Relaxed surfaces of H21Li21Pd16 (I4/mmm)

Miller indices refer to the conventional cell with roughly a = 2.9 Å, c = 131.8 Å. A slab's termination, or an adsorbate's site, needn't be the most stable one. Unless it was free, the lattice is the bulk crystal's, which may come from another functional.

A (001) slab (21 H, 21 Li and 16 Pd atoms), relaxed in r2SCAN with the first 47 atoms held:
58
Lattice="2.9265 0 0 0 2.9265 0 0 0 78.0626" pbc="T T F"
Pd 0 0 12.335
H 0 0 14.085
Li 1.463 1.463 14.091
Pd 0 0 15.838
H 0 0 17.596
Li 1.463 1.463 17.584
Pd 0 0 19.337
H 0 0 21.082
Li 1.463 1.463 21.085
Pd 0 0 22.831
H 0 0 24.579
Li 1.463 1.463 24.58
Pd 0 0 26.329
H 0 0 28.08
Li 1.463 1.463 28.077
Pd 0 0 29.827
H 0 0 31.574
Li 1.463 1.463 31.577
Pd 0 0 33.324
H 0 0 35.073
Li 1.463 1.463 35.073
Pd 0 0 36.822
H 0 0 38.572
Li 1.463 1.463 38.569
Pd 0 0 40.319
H 0 0 42.066
Li 1.463 1.463 42.069
Pd 0 0 43.817
H 0 0 45.567
Li 1.463 1.463 45.566
Pd 0 0 47.315
H 0 0 49.064
Li 1.463 1.463 49.061
Pd 0 0 50.809
H 0 0 52.55
Li 1.463 1.463 52.562
Pd 0 0 54.308
H 0 0 56.061
Li 1.463 1.463 56.055
Pd 0 0 57.811
Li 1.463 1.463 59.532
H 0 0 59.585
Pd 0 0 61.297
Li 1.463 1.463 62.92
H 0 0 63.006
Li 0 0 64.982
H 1.463 1.463 64.954
H 0 0 7.124
Li 1.463 1.463 7.267
Pd 0 0 8.836
H 0 0 10.555
Li 1.463 1.463 10.606
H 0 0 66.948
Li 1.463 1.463 66.946
Li 0 0 68.926
H 1.463 1.463 68.919
H 0 0 70.908
Li 1.463 1.463 70.853

A (110) slab (105 H, 105 Li and 80 Pd atoms), relaxed in r2SCAN:
290
Lattice="4.1387 0 0 -2.0693 65.731 0 0 0 22.5573" pbc="T T F"
H 0 24.438 7.028
Li 2.069 24.415 7.016
H 0 27.859 7
H 2.069 37.872 7
Li 0 41.316 7.016
H 2.069 41.293 7.028
H 0 0 7.096
Li 2.069 0 7.073
H 0 3.49 7.1
Li 2.069 3.493 7.075
H 0 6.984 7.103
Li 2.069 6.981 7.079
H 0 10.477 7.096
Li 2.069 10.471 7.074
H 0 13.962 7.089
Li 2.069 13.966 7.066
H 0 17.452 7.112
Li 2.069 17.457 7.092
Li 2.069 20.934 7.102
H 0 20.956 7.118
Pd 0 26.17 7.103
Li 2.069 27.847 7.064
Li 0 37.884 7.064
Pd 2.069 39.561 7.103
Li 0 44.797 7.102
H 2.069 44.775 7.118
Li 0 48.274 7.092
H 2.069 48.279 7.112
Li 0 51.765 7.066
H 2.069 51.769 7.089
Li 0 55.26 7.074
H 2.069 55.254 7.096
Li 0 58.75 7.079
H 2.069 58.747 7.103
Li 0 62.238 7.075
H 2.069 62.241 7.1
Pd 0 1.745 7.197
Pd 0 5.237 7.199
Pd 0 8.729 7.197
Pd 0 12.22 7.194
Pd 0 15.708 7.2
Pd 0 19.202 7.211
Pd 0 22.694 7.178
H 2.069 29.875 7.243
H 0 35.856 7.243
Pd 2.069 43.037 7.178
Pd 2.069 46.529 7.211
Pd 2.069 50.023 7.2
Pd 2.069 53.511 7.194
Pd 2.069 57.002 7.197
Pd 2.069 60.494 7.199
Pd 2.069 63.986 7.197
Li 0 29.921 7.269
H 0 31.876 7.29
Li 2.069 31.876 7.323
Li 0 33.855 7.323
H 2.069 33.855 7.29
Li 2.069 35.81 7.269
Li 0 0 9.194
H 2.069 0 9.218
Pd 2.069 1.746 9.206
Li 0 3.491 9.192
H 2.069 3.489 9.219
Pd 2.069 5.236 9.209
Li 0 6.983 9.193
H 2.069 6.982 9.22
Pd 2.069 8.728 9.208
Li 0 10.472 9.195
H 2.069 10.478 9.219
Pd 2.069 12.22 9.205
Li 0 13.963 9.192
H 2.069 13.962 9.217
Pd 2.069 15.706 9.21
H 2.069 17.445 9.224
Li 0 17.458 9.198
Pd 2.069 19.205 9.217
Li 0 20.953 9.2
H 2.069 20.963 9.227
Pd 2.069 22.71 9.198
Li 0 24.433 9.164
H 2.069 24.476 9.194
Pd 2.069 26.184 9.165
Li 0 27.771 9.174
H 2.069 27.889 9.17
H 0 29.824 9.239
Li 2.069 29.856 9.238
Li 0 35.875 9.238
H 2.069 35.907 9.239
H 0 37.842 9.17
Li 2.069 37.96 9.174
Pd 0 39.547 9.165
H 0 41.255 9.194
Li 2.069 41.298 9.164
Pd 0 43.021 9.198
H 0 44.768 9.227
Li 2.069 44.778 9.2
Pd 0 46.526 9.217
H 0 48.286 9.224
Li 2.069 48.273 9.198
Pd 0 50.025 9.21
H 0 51.769 9.217
Li 2.069 51.768 9.192
Pd 0 53.511 9.205
H 0 55.253 9.219
Li 2.069 55.259 9.195
Pd 0 57.003 9.208
H 0 58.749 9.22
Li 2.069 58.748 9.193
Pd 0 60.495 9.209
H 0 62.242 9.219
Li 2.069 62.24 9.192
Pd 0 63.985 9.206
Li 0 31.857 9.277
H 2.069 31.857 9.284
H 0 33.874 9.284
Li 2.069 33.874 9.277
H 0 0 11.279
Li 2.069 0 11.279
Pd 0 1.746 11.279
H 0 3.491 11.279
Li 2.069 3.489 11.279
Pd 0 5.236 11.279
H 0 6.981 11.279
Li 2.069 6.984 11.279
Pd 0 8.727 11.279
H 0 10.475 11.279
Li 2.069 10.474 11.279
Pd 0 12.221 11.279
H 0 13.967 11.279
Li 2.069 13.959 11.279
Pd 0 15.709 11.279
H 0 17.452 11.279
Li 2.069 17.456 11.279
Pd 0 19.206 11.279
H 0 20.958 11.279
Li 2.069 20.959 11.279
Pd 0 22.706 11.279
Li 2.069 24.435 11.279
H 0 24.466 11.279
Pd 0 26.174 11.279
Li 2.069 27.777 11.279
H 0 27.877 11.279
Li 0 29.846 11.279
H 2.069 29.82 11.279
H 0 31.849 11.279
Li 2.069 31.846 11.279
Li 0 33.885 11.279
H 2.069 33.882 11.279
H 0 35.911 11.279
Li 2.069 35.885 11.279
H 2.069 37.854 11.279
Li 0 37.954 11.279
Pd 2.069 39.557 11.279
Li 0 41.296 11.279
H 2.069 41.265 11.279
Pd 2.069 43.025 11.279
Li 0 44.773 11.279
H 2.069 44.773 11.279
Pd 2.069 46.525 11.279
Li 0 48.275 11.279
H 2.069 48.279 11.279
Pd 2.069 50.022 11.279
Li 0 51.772 11.279
H 2.069 51.764 11.279
Pd 2.069 53.51 11.279
Li 0 55.257 11.279
H 2.069 55.256 11.279
Pd 2.069 57.004 11.279
Li 0 58.747 11.279
H 2.069 58.75 11.279
Pd 2.069 60.495 11.279
Li 0 62.242 11.279
H 2.069 62.24 11.279
Pd 2.069 63.985 11.279
H 2.069 0 13.339
H 2.069 3.489 13.339
Pd 2.069 5.236 13.348
H 2.069 6.982 13.338
Pd 2.069 8.728 13.35
H 2.069 10.478 13.339
H 2.069 13.962 13.34
Pd 2.069 15.706 13.348
H 2.069 17.445 13.333
Pd 2.069 19.205 13.34
H 2.069 20.963 13.331
H 0 29.824 13.318
Li 2.069 29.856 13.319
Li 0 31.857 13.28
H 2.069 31.857 13.273
H 0 33.874 13.273
Li 2.069 33.874 13.28
Li 0 35.875 13.319
H 2.069 35.907 13.318
H 0 44.768 13.331
Pd 0 46.526 13.34
H 0 48.286 13.333
Pd 0 50.025 13.348
H 0 51.769 13.34
H 0 55.253 13.339
Pd 0 57.003 13.35
H 0 58.749 13.338
Pd 0 60.495 13.348
H 0 62.242 13.339
Li 0 0 13.363
Pd 2.069 1.746 13.351
Li 0 3.491 13.365
Li 0 6.983 13.364
Li 0 10.472 13.362
Pd 2.069 12.22 13.352
Li 0 13.963 13.365
Li 0 17.458 13.36
Li 0 20.953 13.358
Pd 2.069 22.71 13.359
Li 0 24.433 13.393
H 2.069 24.476 13.363
Pd 2.069 26.184 13.392
Li 0 27.771 13.383
H 2.069 27.889 13.388
H 0 37.842 13.388
Li 2.069 37.96 13.383
Pd 0 39.547 13.392
H 0 41.255 13.363
Li 2.069 41.298 13.393
Pd 0 43.021 13.359
Li 2.069 44.778 13.358
Li 2.069 48.273 13.36
Li 2.069 51.768 13.365
Pd 0 53.511 13.352
Li 2.069 55.259 13.362
Li 2.069 58.748 13.364
Li 2.069 62.24 13.365
Pd 0 63.985 13.351
Li 2.069 31.876 15.235
Li 0 33.855 15.235
Pd 0 19.202 15.346
Li 0 29.921 15.288
H 2.069 29.875 15.315
H 0 31.876 15.268
H 2.069 33.855 15.268
Li 2.069 35.81 15.288
H 0 35.856 15.315
Pd 2.069 46.529 15.346
Pd 0 1.745 15.361
Pd 0 5.237 15.358
Pd 0 8.729 15.36
Pd 0 12.22 15.364
Pd 0 15.708 15.357
H 0 17.452 15.445
H 0 20.956 15.439
Pd 0 22.694 15.379
Pd 2.069 43.037 15.379
H 2.069 44.775 15.439
H 2.069 48.279 15.445
Pd 2.069 50.023 15.357
Pd 2.069 53.511 15.364
Pd 2.069 57.002 15.36
Pd 2.069 60.494 15.358
Pd 2.069 63.986 15.361
H 0 0 15.461
Li 2.069 0 15.485
H 0 3.49 15.457
Li 2.069 3.493 15.483
H 0 6.984 15.454
Li 2.069 6.981 15.478
H 0 10.477 15.461
Li 2.069 10.471 15.484
H 0 13.962 15.468
Li 2.069 13.966 15.491
Li 2.069 17.457 15.465
Li 2.069 20.934 15.455
H 0 24.438 15.529
Li 2.069 24.415 15.541
Pd 0 26.17 15.455
Li 2.069 27.847 15.493
Li 0 37.884 15.493
Pd 2.069 39.561 15.455
Li 0 41.316 15.541
H 2.069 41.293 15.529
Li 0 44.797 15.455
Li 0 48.274 15.465
Li 0 51.765 15.491
H 2.069 51.769 15.468
Li 0 55.26 15.484
H 2.069 55.254 15.461
Li 0 58.75 15.478
H 2.069 58.747 15.454
Li 0 62.238 15.483
H 2.069 62.241 15.457
H 0 27.859 15.558
H 2.069 37.872 15.558

A (112) slab (105 H, 105 Li and 80 Pd atoms), relaxed in r2SCAN:
290
Lattice="4.1387 0 0 0 65.7636 0 0 0 24.5593" pbc="T T F"
H 2.069 37.916 7.146
H 2.069 34.033 7.186
Li 0 34.116 7.226
Li 0 37.942 7.213
H 0 35.979 7.346
Pd 2.069 39.595 7.307
Li 0 41.343 7.271
H 2.069 41.323 7.275
Li 2.069 35.917 7.36
Pd 2.069 43.053 7.491
Li 0 44.808 7.469
H 2.069 44.787 7.491
Pd 2.069 46.532 7.634
Li 0 48.274 7.568
H 2.069 48.28 7.585
Li 0 51.757 7.649
Pd 2.069 50.016 7.731
H 2.069 51.761 7.671
Pd 2.069 53.496 7.83
Li 0 55.244 7.761
H 2.069 55.238 7.783
Pd 2.069 56.978 7.939
Li 0 58.727 7.871
H 2.069 58.723 7.896
Pd 2.069 60.464 8.045
Li 0 62.209 7.971
H 2.069 62.212 7.997
Pd 2.069 63.95 8.146
Li 0 65.696 8.074
H 2.069 65.696 8.096
Li 0 3.421 8.18
H 2.069 3.417 8.205
Pd 2.069 1.672 8.251
Li 0 6.904 8.289
H 2.069 6.906 8.313
Pd 2.069 5.158 8.358
Li 0 10.389 8.388
H 2.069 10.395 8.41
Pd 2.069 8.647 8.46
Li 0 13.881 8.485
H 2.069 13.877 8.507
Pd 2.069 12.133 8.561
Li 0 17.37 8.618
H 2.069 17.364 8.635
Pd 2.069 15.618 8.672
Li 0 20.845 8.742
Pd 2.069 19.11 8.793
H 2.069 20.866 8.762
Li 0 24.328 8.774
H 2.069 24.351 8.784
Pd 2.069 22.602 8.876
Pd 2.069 26.079 8.925
Li 0 27.748 8.946
H 2.069 27.769 8.88
Li 2.069 33.678 9.117
H 0 29.746 9.198
Li 2.069 29.787 9.229
H 0 33.715 9.164
Li 0 31.69 9.338
H 2.069 31.712 9.302
Li 0 35.833 9.317
H 2.069 35.865 9.312
H 0 37.802 9.322
Li 2.069 37.916 9.328
Pd 0 39.503 9.368
H 0 41.206 9.446
Li 2.069 41.251 9.42
Pd 0 42.967 9.51
H 0 44.709 9.596
Li 2.069 44.72 9.569
Pd 0 46.463 9.641
H 0 48.218 9.701
Li 2.069 48.206 9.675
Pd 0 49.954 9.741
H 0 51.694 9.801
Li 2.069 51.694 9.776
Pd 0 53.432 9.841
H 0 55.171 9.907
Li 2.069 55.177 9.884
Pd 0 56.917 9.948
H 0 58.66 10.012
Li 2.069 58.661 9.986
Pd 0 60.404 10.054
H 0 62.148 10.115
Li 2.069 62.147 10.089
Pd 0 63.889 10.155
H 0 65.632 10.219
Li 2.069 65.632 10.195
Pd 0 1.611 10.26
H 0 3.351 10.324
Li 2.069 3.354 10.298
Pd 0 5.096 10.366
H 0 6.84 10.429
Li 2.069 6.841 10.403
Pd 0 8.584 10.469
H 0 10.331 10.532
Li 2.069 10.326 10.508
Pd 0 12.071 10.571
H 0 13.811 10.634
Li 2.069 13.812 10.609
Pd 0 15.552 10.68
H 0 17.289 10.747
Li 2.069 17.302 10.722
Pd 0 19.047 10.798
Li 2.069 20.794 10.836
H 0 20.803 10.864
Pd 0 22.55 10.894
H 0 24.316 10.947
Li 2.069 24.272 10.917
Pd 0 26.023 10.984
Li 2.069 27.613 11.057
H 0 27.727 11.052
Li 0 29.685 11.2
H 2.069 29.653 11.192
H 0 31.705 11.269
Li 2.069 31.711 11.26
Li 0 33.727 11.274
H 2.069 33.73 11.277
Li 2.069 35.721 11.312
H 0 35.757 11.326
H 2.069 37.729 11.412
Li 0 37.828 11.412
Pd 2.069 39.434 11.472
H 2.069 41.14 11.531
Li 0 41.173 11.531
Pd 2.069 42.898 11.589
Li 0 44.643 11.646
H 2.069 44.645 11.646
Pd 2.069 46.393 11.702
Li 0 48.14 11.756
H 2.069 48.144 11.757
Pd 2.069 49.884 11.81
Li 0 51.631 11.863
H 2.069 51.623 11.863
Pd 2.069 53.366 11.915
Li 0 55.11 11.968
H 2.069 55.109 11.967
Pd 2.069 56.854 12.019
Li 0 58.595 12.071
H 2.069 58.598 12.071
Pd 2.069 60.34 12.123
Li 0 62.085 12.175
H 2.069 62.082 12.175
Pd 2.069 63.824 12.227
Pd 2.069 1.548 12.332
Li 0 65.568 12.28
H 2.069 65.568 12.28
Li 0 3.288 12.384
H 2.069 3.291 12.384
Pd 2.069 5.033 12.436
Li 0 6.778 12.488
H 2.069 6.775 12.488
Pd 2.069 8.518 12.54
Li 0 10.263 12.592
H 2.069 10.264 12.592
Pd 2.069 12.007 12.644
Li 0 13.742 12.696
H 2.069 13.75 12.696
Pd 2.069 15.489 12.749
Li 0 17.232 12.803
H 2.069 17.229 12.803
Pd 2.069 18.98 12.858
Li 0 20.729 12.913
H 2.069 20.728 12.913
Pd 2.069 22.475 12.971
Li 0 24.199 13.028
H 2.069 24.233 13.029
Pd 2.069 25.939 13.087
Li 0 27.545 13.147
H 2.069 27.644 13.147
H 0 29.616 13.233
Li 2.069 29.652 13.247
Li 0 31.645 13.285
H 2.069 31.643 13.282
H 0 33.668 13.29
Li 2.069 33.662 13.299
Li 0 35.688 13.359
H 2.069 35.72 13.367
H 0 37.646 13.507
Li 2.069 37.76 13.502
Pd 0 39.35 13.575
H 0 41.057 13.612
Li 2.069 41.101 13.643
Pd 0 42.823 13.666
H 0 44.57 13.696
Li 2.069 44.579 13.723
Pd 0 46.326 13.762
H 0 48.084 13.812
Li 2.069 48.07 13.838
Pd 0 49.821 13.879
H 0 51.562 13.925
Li 2.069 51.561 13.95
Pd 0 53.301 13.989
H 0 55.042 14.027
Li 2.069 55.047 14.051
Pd 0 56.789 14.09
H 0 58.533 14.131
Li 2.069 58.532 14.157
Pd 0 60.277 14.193
H 0 62.021 14.236
Li 2.069 62.019 14.261
Pd 0 63.762 14.3
H 0 65.505 14.34
Pd 0 1.484 14.404
H 0 3.225 14.444
Li 2.069 65.504 14.364
Li 2.069 3.226 14.47
Pd 0 4.969 14.506
H 0 6.713 14.547
Li 2.069 6.712 14.573
Pd 0 8.455 14.611
H 0 10.201 14.653
Li 2.069 10.196 14.675
Pd 0 11.94 14.718
H 0 13.679 14.758
Li 2.069 13.679 14.783
Pd 0 15.419 14.819
H 0 17.155 14.859
Li 2.069 17.166 14.884
Pd 0 18.91 14.919
H 0 20.664 14.964
Li 2.069 20.653 14.99
Pd 0 22.406 15.05
Li 2.069 24.122 15.14
H 0 24.166 15.113
Pd 0 25.87 15.191
Li 2.069 27.457 15.231
H 0 27.571 15.237
Li 0 29.54 15.242
H 2.069 29.507 15.247
Li 0 33.683 15.221
H 2.069 33.661 15.258
Li 2.069 35.586 15.33
H 0 31.657 15.396
Li 2.069 31.695 15.443
H 0 35.627 15.362
Li 0 37.625 15.614
Pd 2.069 39.294 15.634
H 2.069 37.604 15.679
Pd 2.069 42.771 15.683
Li 0 41.045 15.785
H 2.069 41.022 15.776
Li 0 44.528 15.818
H 2.069 44.507 15.797
Pd 2.069 46.263 15.766
Li 0 48.003 15.942
H 2.069 48.009 15.924
Pd 2.069 49.755 15.887
Pd 2.069 53.24 15.999
Li 0 51.491 16.075
H 2.069 51.496 16.053
H 2.069 54.978 16.149
Pd 2.069 56.726 16.099
Li 0 54.983 16.171
H 2.069 58.466 16.246
Pd 2.069 60.215 16.202
Li 0 58.469 16.271
Pd 2.069 63.701 16.309
Pd 2.069 1.422 16.413
Li 0 61.952 16.38
H 2.069 61.956 16.354
Pd 2.069 4.908 16.514
Li 0 65.44 16.486
H 2.069 65.44 16.463
Li 0 3.164 16.588
H 2.069 3.161 16.563
Pd 2.069 8.395 16.621
Li 0 6.646 16.688
H 2.069 6.65 16.664
Pd 2.069 11.877 16.729
Li 0 10.129 16.798
H 2.069 10.135 16.777
Pd 2.069 15.357 16.828
Li 0 13.616 16.91
H 2.069 13.612 16.888
Pd 2.069 18.841 16.925
Li 0 17.098 16.991
H 2.069 17.093 16.974
Li 0 20.564 17.09
H 2.069 20.586 17.068
Pd 2.069 22.32 17.069
H 0 29.394 17.213
Li 2.069 29.455 17.199
Li 0 24.029 17.289
H 2.069 24.05 17.284
Pd 2.069 25.778 17.252
Li 0 27.431 17.347
Li 0 31.257 17.333
H 2.069 27.456 17.413
H 2.069 31.339 17.373

A (116) slab (105 H, 105 Li and 80 Pd atoms), relaxed in r2SCAN with the first 144 atoms held:
290
Lattice="4.1387 0 0 0 66.0235 0 0 0 27.7736" pbc="T T F"
Pd 2.069 59.439 11.333
H 0 16.233 11.41
Li 2.069 16.244 11.411
Pd 0 38.359 11.421
Li 0 61.181 11.498
H 2.069 61.178 11.498
Pd 0 17.982 11.575
H 0 40.064 11.582
Li 2.069 40.116 11.587
H 0 19.727 11.74
Li 2.069 19.722 11.739
Pd 0 41.83 11.749
Pd 2.069 62.92 11.662
Li 0 64.661 11.827
H 2.069 64.661 11.827
Pd 0 21.469 11.904
H 0 43.572 11.913
Li 2.069 43.578 11.914
Pd 2.069 0.379 11.991
H 0 23.236 12.071
Li 2.069 23.183 12.066
Pd 0 45.317 12.078
Li 0 2.119 12.155
H 2.069 2.121 12.156
Pd 0 24.941 12.232
H 0 47.067 12.243
Li 2.069 47.055 12.242
Pd 2.069 3.861 12.32
H 0 26.642 12.393
Li 2.069 26.556 12.385
Pd 0 48.801 12.407
Li 0 5.603 12.484
H 2.069 5.6 12.484
Pd 2.069 7.343 12.649
Li 0 28.609 12.579
H 2.069 28.582 12.576
H 0 50.538 12.571
Li 2.069 50.541 12.572
Pd 0 52.28 12.736
Li 0 9.084 12.813
H 2.069 9.086 12.813
H 0 30.568 12.764
Li 2.069 30.566 12.764
Li 0 32.539 12.95
H 2.069 32.537 12.95
H 0 54.019 12.9
Li 2.069 54.021 12.9
Pd 2.069 10.825 12.978
Li 0 12.564 13.142
H 2.069 12.567 13.142
H 0 34.523 13.137
Li 2.069 34.496 13.135
Pd 0 55.762 13.065
H 0 57.505 13.229
Li 2.069 57.502 13.229
Pd 2.069 14.304 13.306
Li 0 36.549 13.329
H 2.069 36.463 13.321
Pd 0 59.244 13.394
Li 0 16.05 13.471
H 2.069 16.038 13.47
Pd 2.069 38.164 13.481
Pd 2.069 17.788 13.635
Li 0 39.922 13.647
H 2.069 39.869 13.642
H 0 60.984 13.558
Li 2.069 60.986 13.558
Pd 0 62.726 13.722
Li 0 19.527 13.8
H 2.069 19.533 13.8
Pd 2.069 41.636 13.809
H 0 64.467 13.887
Li 2.069 64.467 13.887
Pd 2.069 21.275 13.965
Li 0 43.383 13.974
H 2.069 43.378 13.974
Pd 0 0.185 14.051
Li 0 22.989 14.126
H 2.069 23.041 14.131
Pd 2.069 45.123 14.138
H 0 1.926 14.216
Li 2.069 1.924 14.216
Pd 2.069 24.746 14.292
Li 0 46.861 14.303
H 2.069 46.872 14.304
Pd 0 3.666 14.38
Li 0 26.361 14.445
H 0 5.406 14.544
Li 2.069 5.408 14.545
H 2.069 26.447 14.453
Pd 2.069 48.606 14.467
H 0 28.387 14.636
Li 2.069 28.414 14.639
Li 0 50.346 14.632
H 2.069 50.344 14.631
Pd 0 7.149 14.709
Li 0 30.371 14.824
H 2.069 30.373 14.824
Pd 2.069 52.085 14.796
H 0 8.891 14.874
Li 2.069 8.89 14.873
Pd 0 10.631 15.038
H 0 32.343 15.01
Li 2.069 32.345 15.01
Li 0 53.826 14.96
H 2.069 53.825 14.96
Pd 2.069 55.567 15.125
H 0 12.372 15.202
Li 2.069 12.369 15.202
Li 0 34.302 15.195
H 2.069 34.329 15.197
Li 0 57.307 15.289
H 2.069 57.31 15.289
Pd 0 14.11 15.366
H 0 36.268 15.381
Li 2.069 36.354 15.389
H 0 15.843 15.53
Li 2.069 15.855 15.531
Pd 0 37.97 15.541
Pd 2.069 59.05 15.454
Li 0 60.792 15.618
H 2.069 60.789 15.618
Pd 0 17.593 15.695
H 0 39.674 15.702
Li 2.069 39.727 15.707
Pd 2.069 62.531 15.783
H 0 19.338 15.86
Li 2.069 19.332 15.86
Pd 0 41.441 15.869
Li 0 64.272 15.947
H 2.069 64.272 15.947
Pd 0 21.08 16.025
H 0 43.183 16.034
Li 2.069 43.189 16.034
Pd 2.069 66.014 16.111
H 0 22.847 16.192
Li 2.069 22.794 16.187
Pd 0 44.928 16.199
Li 0 1.729 16.276
H 2.069 1.732 16.276
Pd 2.069 3.472 16.44
Pd 0 24.552 16.353
H 0 46.678 16.364
Li 2.069 46.666 16.363
H 0 41 6.462
Li 2.069 37.894 6.847
Li 2.069 40.953 6.827
H 0 37.751 6.953
Pd 0 39.413 7.185
Pd 0 42.25 7.666
Li 2.069 44.012 7.725
H 0 43.997 7.896
Pd 0 45.73 8.039
H 0 47.472 8.073
Li 2.069 47.48 8.073
Pd 0 49.2 8.351
H 0 50.946 8.416
Li 2.069 50.947 8.39
Pd 0 52.675 8.676
H 0 54.423 8.737
Li 2.069 54.427 8.715
Li 0 37.319 8.922
H 2.069 37.035 8.957
Pd 0 56.152 9.003
Li 2.069 57.904 9.047
H 0 57.9 9.071
Pd 2.069 38.707 9.281
Pd 0 59.631 9.338
H 0 61.38 9.41
Li 2.069 61.382 9.381
Li 0 40.405 9.524
H 2.069 40.367 9.539
Pd 2.069 42.077 9.687
Pd 0 63.112 9.671
H 0 64.862 9.738
Li 2.069 64.862 9.708
Li 0 43.816 9.876
H 2.069 43.792 9.895
Pd 0 0.569 9.999
Li 2.069 2.321 10.034
Pd 2.069 45.535 10.03
H 0 2.32 10.064
Li 0 47.273 10.18
H 2.069 47.273 10.195
Pd 0 4.05 10.327
H 0 5.8 10.393
Li 2.069 5.801 10.366
Pd 2.069 49.011 10.352
Li 0 50.744 10.498
H 2.069 50.751 10.525
H 0 28.956 10.582
Li 2.069 28.996 10.599
Pd 0 7.53 10.655
H 0 9.28 10.722
Li 2.069 9.282 10.695
Pd 2.069 52.484 10.676
Li 0 30.811 10.839
H 2.069 30.846 10.818
Li 0 54.224 10.826
H 2.069 54.222 10.849
Pd 0 11.01 10.983
H 0 12.756 11.045
Li 2.069 12.766 11.019
Li 2.069 32.742 11.016
H 0 32.754 10.982
Pd 2.069 55.96 11.004
Li 2.069 36.711 11.086
Li 0 34.645 11.212
H 2.069 34.707 11.161
H 0 36.662 11.167
Li 0 57.702 11.154
H 2.069 57.696 11.18
Pd 0 14.488 11.315
H 0 26.23 16.522
Pd 0 48.423 16.459
Li 0 5.212 16.62
H 2.069 5.217 16.594
Li 2.069 26.133 16.552
H 2.069 28.129 16.658
Li 0 28.176 16.675
H 0 50.155 16.729
Pd 2.069 6.954 16.77
H 0 30.125 16.804
Li 2.069 30.15 16.817
Li 2.069 50.145 16.754
Pd 0 51.901 16.791
Li 0 8.693 16.949
H 2.069 8.695 16.925
Li 0 32.1 16.986
H 2.069 32.082 16.972
Pd 2.069 10.435 17.099
H 0 53.631 17.052
Li 2.069 53.628 17.079
Pd 0 55.381 17.118
H 0 33.994 17.179
Li 2.069 33.984 17.239
Li 0 12.177 17.278
H 2.069 12.171 17.25
Pd 2.069 13.914 17.422
H 0 57.111 17.381
Li 2.069 57.109 17.407
Pd 0 58.861 17.446
Li 0 15.656 17.595
H 2.069 15.658 17.577
Pd 2.069 17.402 17.742
H 0 60.591 17.71
Li 2.069 60.59 17.739
Pd 0 62.342 17.775
Li 0 19.126 17.9
H 2.069 19.155 17.88
H 0 64.073 18.036
Pd 2.069 20.886 18.09
Li 2.069 64.073 18.065
Pd 0 65.824 18.103
Li 0 22.561 18.231
H 2.069 22.62 18.268
H 0 1.533 18.363
Li 2.069 1.531 18.393
Pd 0 3.283 18.435
Pd 2.069 24.301 18.468
Li 2.069 28.04 18.616
H 0 5.017 18.7
Li 2.069 5.012 18.724
H 2.069 26.005 18.738
H 0 27.973 18.674
Pd 0 6.767 18.77
Li 0 25.92 18.777
H 2.069 29.944 18.792
Li 0 29.96 18.768
H 0 8.5 19.035
H 0 31.866 18.973
Li 2.069 31.895 18.951
Li 2.069 8.494 19.057
Pd 0 10.251 19.099
Li 0 33.775 19.064
H 2.069 33.809 19.135
H 0 11.983 19.359
Li 2.069 11.981 19.383
Pd 0 13.734 19.422
H 0 15.471 19.688
Li 2.069 15.461 19.694
Pd 0 17.22 19.73
H 0 18.965 19.883
Li 2.069 18.941 20.034
Pd 0 20.716 20.102
Pd 0 23.623 20.52
H 0 25.284 20.719
Li 2.069 22.067 20.84
Li 2.069 25.115 20.898
H 0 22.036 21.233
